Relaxed structures: Fm-3m Co2MnSi(111) on P63/mmc Ti2AlC(0001)

4 cells of Co2MnSi(111) on 7 of Ti2AlC(0001), with [1-10] along [5-4-10]; the film is strained by +2.5% and +2.5% in the plane and −2.7% along its normal. The learned potential PET-MAD placed the film on the substrate, for up to three pairs of terminations. DFT then relaxed up to 6 Å on each side of the interface, with the rest of the substrate held and the rest of the film rigid, and the same atoms of each slab alone.

The interface (14 Al, 14 C, 32 Co, 16 Mn, 16 Si and 28 Ti atoms), relaxed in r2SCAN+rVV10:
120
Lattice="-1.526 7.9293 0 -6.104 -5.2862 0 0 0 38.4" pbc="T T F"
Al -6.098 -3.526 6.773
Al -4.572 -0.883 6.773
Al -1.52 -0.883 6.773
Al -6.098 1.76 6.773
Al -3.046 1.76 6.773
Al -4.572 4.403 6.773
Al -1.52 4.403 6.773
Ti -6.103 -1.762 9.006
Ti -3.051 -1.763 9.006
Ti -4.577 0.881 9.006
Ti -1.525 0.881 9.006
Ti -6.103 3.524 9.006
Ti -3.051 3.524 9.006
Ti -1.525 6.167 9.006
C -4.577 -2.644 10.169
C -6.103 -0.001 10.169
C -3.051 -0.001 10.169
C -7.629 2.642 10.169
C -4.577 2.642 10.169
C -1.525 2.642 10.169
C -3.051 5.285 10.169
Ti -6.103 -3.525 11.315
Ti -4.577 -0.882 11.315
Ti -1.525 -0.882 11.315
Ti -6.103 1.762 11.315
Ti -3.051 1.762 11.315
Ti -4.577 4.405 11.315
Ti -1.525 4.405 11.315
Al -6.104 -1.762 13.564
Al -3.052 -1.762 13.564
Al -4.578 0.881 13.564
Al -1.526 0.881 13.564
Al -6.104 3.524 13.564
Al -3.052 3.524 13.564
Al -1.526 6.167 13.564
Ti -6.112 -3.527 15.829
Ti -1.511 -0.867 15.829
Ti -3.031 1.748 15.83
Ti -4.571 4.406 15.811
Ti -4.59 -0.869 15.854
Ti -6.097 1.735 15.855
Ti -1.495 4.415 15.853
C -4.589 -2.65 16.948
C -4.555 2.627 16.947
C -3.039 5.307 16.945
C -3.04 -0.002 16.994
C -7.621 2.645 16.996
C -1.519 2.641 16.993
C -6.096 -0.001 17.052
Ti -3.079 -1.779 18.081
Ti -6.062 3.501 18.078
Ti -3.04 3.565 18.075
Ti -6.09 -1.811 18.2
Ti -4.527 0.911 18.201
Ti -1.516 0.884 18.198
Ti -1.569 6.186 18.195
Mn -5.585 -3.859 20.19
Mn -2.076 -1.132 20.188
Mn -6.102 0.016 20.196
Mn -2.996 2.383 20.19
Co -5.378 2.285 20.65
Co -2.325 4.775 20.647
Co -4.49 -1.746 20.653
Co -1.516 0.892 21.028
Si -3.829 0.434 21.65
Si -0.759 3.127 21.649
Si -4.57 4.422 21.641
Si -1.49 7.052 21.65
Co -5.325 -3.945 22.487
Co -2.282 -1.31 22.487
Co -6.093 0.018 22.49
Co -3.048 2.667 22.486
Mn -4.563 -1.746 23.211
Mn -5.332 2.226 23.208
Mn -2.284 4.86 23.208
Mn -1.516 0.9 23.329
Co -3.816 0.463 24.026
Co -0.746 3.114 24.026
Co -4.567 4.424 24.023
Co -1.51 7.057 24.026
Si -5.324 -3.943 24.856
Si -2.279 -1.306 24.856
Si -6.092 0.021 24.864
Si -3.045 2.667 24.856
Co -4.566 -1.74 25.648
Co -1.514 0.903 25.648
Co -5.329 2.224 25.648
Co -2.277 4.867 25.648
Mn -3.803 0.462 26.43
Mn -0.751 3.105 26.43
Mn -4.566 4.427 26.43
Mn -1.514 7.07 26.43
Co -5.329 -3.943 27.213
Co -2.277 -1.3 27.213
Co -6.092 0.022 27.213
Co -3.04 2.665 27.213
Si -4.566 -1.74 27.996
Si -1.514 0.903 27.996
Si -5.329 2.224 27.996
Si -2.277 4.867 27.996
Co -3.803 0.462 28.778
Co -0.751 3.105 28.778
Co -4.566 4.427 28.778
Co -1.514 7.07 28.778
Mn -5.329 -3.943 29.561
Mn -2.277 -1.3 29.561
Mn -6.092 0.022 29.561
Mn -3.04 2.665 29.561
Co -4.566 -1.74 30.344
Co -1.514 0.903 30.344
Co -5.329 2.224 30.344
Co -2.277 4.867 30.344
Si -3.803 0.462 31.126
Si -0.751 3.105 31.126
Si -4.566 4.427 31.126
Si -1.514 7.07 31.126
Co -5.329 -3.943 31.909
Co -2.277 -1.3 31.909
Co -6.092 0.022 31.909
Co -3.04 2.665 31.909

The strained slab of Fm-3m Co2MnSi(111) alone (32 Co, 16 Mn and 16 Si atoms), relaxed in r2SCAN+rVV10:
64
Lattice="-1.526 7.9293 0 -6.104 -5.2862 0 0 0 25.6" pbc="T T F"
Mn -5.33 -3.945 6.746
Mn -2.277 -1.302 6.746
Mn -6.093 0.019 6.746
Mn -3.041 2.662 6.746
Co -4.567 -1.744 7.653
Co -1.515 0.899 7.653
Co -5.33 2.221 7.653
Co -2.278 4.864 7.653
Si -3.805 0.456 8.436
Si -0.753 3.099 8.436
Si -4.568 4.421 8.436
Si -1.516 7.064 8.436
Co -5.332 -3.952 9.186
Co -2.28 -1.309 9.186
Co -6.095 0.013 9.186
Co -3.043 2.656 9.186
Mn -4.569 -1.748 10.024
Mn -1.517 0.895 10.024
Mn -5.332 2.216 10.024
Mn -2.28 4.859 10.024
Co -3.805 0.456 10.798
Co -0.753 3.099 10.798
Co -4.568 4.421 10.798
Co -1.516 7.064 10.798
Si -5.331 -3.95 11.588
Si -2.279 -1.307 11.588
Si -6.094 0.015 11.588
Si -3.042 2.658 11.588
Co -4.567 -1.744 12.409
Co -1.515 0.899 12.409
Co -5.33 2.22 12.409
Co -2.278 4.864 12.409
Mn -3.804 0.458 13.191
Mn -0.752 3.102 13.191
Mn -4.567 4.423 13.191
Mn -1.515 7.066 13.191
Co -5.33 -3.947 13.974
Co -2.278 -1.304 13.974
Co -6.093 0.018 13.974
Co -3.041 2.661 13.974
Si -4.567 -1.744 14.757
Si -1.515 0.899 14.757
Si -5.33 2.22 14.757
Si -2.278 4.864 14.757
Co -3.804 0.458 15.539
Co -0.752 3.102 15.539
Co -4.567 4.423 15.539
Co -1.515 7.066 15.539
Mn -5.33 -3.947 16.322
Mn -2.278 -1.304 16.322
Mn -6.093 0.018 16.322
Mn -3.041 2.661 16.322
Co -4.567 -1.744 17.105
Co -1.515 0.899 17.105
Co -5.33 2.22 17.105
Co -2.278 4.864 17.105
Si -3.804 0.458 17.887
Si -0.752 3.102 17.887
Si -4.567 4.423 17.887
Si -1.515 7.066 17.887
Co -5.33 -3.947 18.67
Co -2.278 -1.304 18.67
Co -6.093 0.018 18.67
Co -3.041 2.661 18.67

The interface (14 Al, 14 C, 32 Co, 16 Mn, 16 Si and 28 Ti atoms), relaxed in r2SCAN+rVV10:
120
Lattice="-1.526 7.9293 0 -6.104 -5.2862 0 0 0 38.4" pbc="T T F"
Al -6.098 -3.526 6.751
Al -4.572 -0.883 6.751
Al -1.52 -0.883 6.751
Al -6.098 1.76 6.751
Al -3.046 1.76 6.751
Al -4.572 4.403 6.751
Al -1.52 4.403 6.751
Ti -6.103 -1.762 8.984
Ti -3.051 -1.763 8.984
Ti -4.577 0.881 8.984
Ti -1.525 0.881 8.984
Ti -6.103 3.524 8.984
Ti -3.051 3.524 8.984
Ti -1.525 6.167 8.984
C -4.577 -2.644 10.147
C -6.103 -0.001 10.147
C -3.051 -0.001 10.147
C -7.629 2.642 10.147
C -4.577 2.642 10.147
C -1.525 2.642 10.147
C -3.051 5.285 10.147
Ti -6.103 -3.525 11.293
Ti -4.577 -0.882 11.293
Ti -1.525 -0.882 11.293
Ti -6.103 1.762 11.293
Ti -3.051 1.762 11.293
Ti -4.577 4.405 11.293
Ti -1.525 4.405 11.293
Al -6.104 -1.762 13.542
Al -3.052 -1.762 13.542
Al -4.578 0.881 13.542
Al -1.526 0.881 13.542
Al -6.104 3.524 13.542
Al -3.052 3.524 13.542
Al -1.526 6.167 13.542
Ti -6.093 -3.558 15.807
Ti -4.549 -0.868 15.805
Ti -3.037 1.743 15.808
Ti -6.115 1.757 15.811
Ti -4.562 4.422 15.813
Ti -1.549 4.416 15.81
Ti -1.517 -0.885 15.863
C -4.555 -2.636 16.931
C -6.113 0.008 16.936
C -4.572 2.639 16.943
C -1.521 2.623 16.932
C -3.035 0.013 16.974
C -7.614 2.623 16.977
C -3.063 5.287 16.984
Ti -6.099 -1.764 18.001
Ti -4.593 0.904 18.107
Ti -6.055 3.527 18.107
Ti -3.063 3.483 18.108
Ti -3.085 -1.721 18.225
Ti -1.472 0.894 18.213
Ti -1.528 6.121 18.232
Co -3.094 0.87 19.982
Co -6.85 2.318 19.985
Co -3.7 4.833 19.978
Co -6.044 -1.709 20.107
Mn -1.501 -0.856 20.493
Mn -4.484 -3.417 20.561
Mn -5.395 0.492 20.583
Mn -2.201 3.039 20.566
Co -4.539 2.679 21.232
Co -3.771 -1.237 21.296
Co -0.681 1.315 21.284
Co -1.539 5.3 21.301
Si -2.999 0.914 22.232
Si -6.833 2.202 22.238
Si -3.798 4.884 22.229
Si -6.077 -1.743 22.312
Co -1.493 -0.857 22.946
Co -4.545 -3.498 22.971
Co -5.311 0.463 22.979
Co -2.255 3.105 22.973
Mn -3.776 -1.297 23.736
Mn -0.731 1.338 23.734
Mn -4.545 2.667 23.717
Mn -1.5 5.313 23.739
Co -3.019 0.907 24.54
Co -6.832 2.228 24.541
Co -3.782 4.869 24.539
Co -6.072 -1.737 24.562
Si -4.545 -3.498 25.369
Si -1.493 -0.855 25.369
Si -5.308 0.466 25.369
Si -2.256 3.11 25.369
Co -3.782 -1.296 26.152
Co -0.73 1.347 26.152
Co -4.545 2.669 26.152
Co -1.493 5.312 26.152
Mn -6.071 -1.736 26.934
Mn -3.019 0.907 26.934
Mn -6.834 2.228 26.934
Mn -3.782 4.872 26.934
Co -4.545 -3.498 27.717
Co -1.493 -0.855 27.717
Co -5.308 0.466 27.717
Co -2.256 3.11 27.717
Si -3.782 -1.296 28.5
Si -0.73 1.347 28.5
Si -4.545 2.669 28.5
Si -1.493 5.312 28.5
Co -6.071 -1.736 29.283
Co -3.019 0.907 29.283
Co -6.834 2.228 29.283
Co -3.782 4.872 29.283
Mn -4.545 -3.498 30.065
Mn -1.493 -0.855 30.065
Mn -5.308 0.466 30.065
Mn -2.256 3.11 30.065
Co -3.782 -1.296 30.848
Co -0.73 1.347 30.848
Co -4.545 2.669 30.848
Co -1.493 5.312 30.848
Si -6.071 -1.736 31.631
Si -3.019 0.907 31.631
Si -6.834 2.228 31.631
Si -3.782 4.872 31.631

The strained slab of Fm-3m Co2MnSi(111) alone (32 Co, 16 Mn and 16 Si atoms), relaxed in r2SCAN+rVV10:
64
Lattice="-1.526 7.9293 0 -6.104 -5.2862 0 0 0 25.6" pbc="T T F"
Co -6.077 -1.746 6.932
Co -3.025 0.897 6.932
Co -6.84 2.218 6.932
Co -3.788 4.862 6.932
Mn -4.551 -3.508 7.681
Mn -1.499 -0.865 7.681
Mn -5.314 0.456 7.681
Mn -2.262 3.099 7.681
Co -3.788 -1.306 8.386
Co -0.736 1.337 8.386
Co -4.551 2.658 8.386
Co -1.499 5.301 8.386
Si -6.079 -1.751 9.218
Si -3.026 0.892 9.218
Si -6.841 2.214 9.218
Si -3.789 4.857 9.218
Co -4.554 -3.516 10.054
Co -1.502 -0.873 10.054
Co -5.317 0.448 10.054
Co -2.265 3.092 10.054
Mn -3.791 -1.314 10.784
Mn -0.739 1.329 10.784
Mn -4.554 2.65 10.784
Mn -1.502 5.294 10.784
Co -6.079 -1.752 11.586
Co -3.027 0.892 11.586
Co -6.842 2.213 11.586
Co -3.79 4.856 11.586
Si -4.553 -3.514 12.409
Si -1.501 -0.871 12.409
Si -5.316 0.45 12.409
Si -2.264 3.093 12.409
Co -3.79 -1.312 13.191
Co -0.738 1.331 13.191
Co -4.553 2.653 13.191
Co -1.501 5.296 13.191
Mn -6.079 -1.752 13.974
Mn -3.027 0.891 13.974
Mn -6.842 2.212 13.974
Mn -3.79 4.855 13.974
Co -4.553 -3.514 14.757
Co -1.501 -0.871 14.757
Co -5.316 0.45 14.757
Co -2.264 3.093 14.757
Si -3.79 -1.312 15.539
Si -0.738 1.331 15.539
Si -4.553 2.653 15.539
Si -1.501 5.296 15.539
Co -6.079 -1.752 16.322
Co -3.027 0.891 16.322
Co -6.842 2.212 16.322
Co -3.79 4.855 16.322
Mn -4.553 -3.514 17.105
Mn -1.501 -0.871 17.105
Mn -5.316 0.45 17.105
Mn -2.264 3.093 17.105
Co -3.79 -1.312 17.887
Co -0.738 1.331 17.887
Co -4.553 2.653 17.887
Co -1.501 5.296 17.887
Si -6.079 -1.752 18.67
Si -3.027 0.891 18.67
Si -6.842 2.212 18.67
Si -3.79 4.855 18.67

The interface (14 Al, 14 C, 32 Co, 16 Mn, 16 Si and 28 Ti atoms), relaxed in r2SCAN+rVV10:
120
Lattice="-1.526 7.9293 0 -6.104 -5.2862 0 0 0 38.4" pbc="T T F"
Ti -6.103 -3.527 6.984
Ti -4.577 -0.884 6.984
Ti -1.525 -0.884 6.984
Ti -6.103 1.76 6.984
Ti -3.051 1.76 6.984
Ti -4.577 4.403 6.984
Ti -1.525 4.403 6.984
C -4.576 -2.646 8.135
C -6.102 -0.003 8.135
C -3.05 -0.003 8.135
C -7.628 2.64 8.135
C -4.576 2.64 8.135
C -1.524 2.64 8.135
C -3.05 5.283 8.135
Ti -6.101 -1.765 9.283
Ti -3.049 -1.765 9.283
Ti -4.575 0.878 9.283
Ti -1.523 0.878 9.283
Ti -6.101 3.522 9.283
Ti -3.049 3.522 9.283
Ti -1.523 6.165 9.283
Al -6.104 -3.524 11.541
Al -4.578 -0.881 11.541
Al -1.526 -0.881 11.541
Al -6.104 1.762 11.541
Al -3.052 1.762 11.541
Al -4.578 4.405 11.541
Al -1.526 4.405 11.541
Ti -3.081 -1.766 13.81
Ti -4.596 0.877 13.82
Ti -1.522 0.908 13.812
Ti -6.11 3.542 13.818
Ti -3.045 3.522 13.82
Ti -1.512 6.153 13.813
Ti -6.111 -1.76 13.866
C -3.065 0.018 14.919
C -7.618 2.644 14.922
C -3.068 5.273 14.92
C -4.596 -2.645 15.01
C -6.101 -0.005 15.013
C -4.583 2.646 14.965
C -1.53 2.657 15.012
Ti -1.531 -0.885 15.998
Ti -6.081 1.774 16.099
Ti -3.079 1.78 16.096
Ti -4.589 4.379 16.096
Ti -6.134 -3.575 16.175
Ti -4.529 -0.877 16.172
Ti -1.562 4.452 16.18
Al -6.099 -1.771 18.15
Al -2.605 0.214 18.234
Al -3.477 5.561 18.236
Al -1.573 7.407 18.238
Al -4.536 -3.659 18.73
Al -5.275 0.534 18.736
Al -2.409 3.09 18.737
Co -4.576 2.632 19.519
Co -3.892 -1.372 19.586
Co -0.763 1.389 19.59
Co -1.464 5.235 19.593
Mn -6.109 -1.772 20.543
Mn -3.091 0.906 20.494
Mn -6.818 2.204 20.489
Mn -3.831 4.783 20.493
Co -1.527 -0.891 21.088
Co -4.582 -3.538 21.231
Co -5.34 0.431 21.232
Co -2.294 3.075 21.233
Si -3.804 -1.332 21.986
Si -0.772 1.296 21.985
Si -4.58 2.633 22.01
Si -1.537 5.288 21.988
Co -3.059 0.872 22.838
Co -6.863 2.198 22.836
Co -3.815 4.831 22.84
Co -6.108 -1.772 22.863
Mn -4.577 -3.53 23.616
Mn -1.526 -0.888 23.562
Mn -5.344 0.435 23.616
Mn -2.291 3.073 23.617
Co -3.812 -1.325 24.377
Co -0.764 1.313 24.379
Co -4.577 2.639 24.39
Co -1.531 5.284 24.377
Si -6.103 -1.765 25.214
Si -3.051 0.878 25.214
Si -6.866 2.2 25.214
Si -3.814 4.843 25.214
Co -4.577 -3.527 25.997
Co -1.525 -0.884 25.997
Co -5.34 0.438 25.997
Co -2.288 3.081 25.997
Mn -3.814 -1.325 26.779
Mn -0.762 1.319 26.779
Mn -4.577 2.64 26.779
Mn -1.525 5.283 26.779
Co -6.103 -1.765 27.562
Co -3.051 0.878 27.562
Co -6.866 2.2 27.562
Co -3.814 4.843 27.562
Si -4.577 -3.527 28.345
Si -1.525 -0.884 28.345
Si -5.34 0.438 28.345
Si -2.288 3.081 28.345
Co -3.814 -1.325 29.127
Co -0.762 1.319 29.127
Co -4.577 2.64 29.127
Co -1.525 5.283 29.127
Mn -6.103 -1.765 29.91
Mn -3.051 0.878 29.91
Mn -6.866 2.2 29.91
Mn -3.814 4.843 29.91
Co -4.577 -3.527 30.693
Co -1.525 -0.884 30.693
Co -5.34 0.438 30.693
Co -2.288 3.081 30.693
Si -3.814 -1.325 31.475
Si -0.762 1.319 31.475
Si -4.577 2.64 31.475
Si -1.525 5.283 31.475
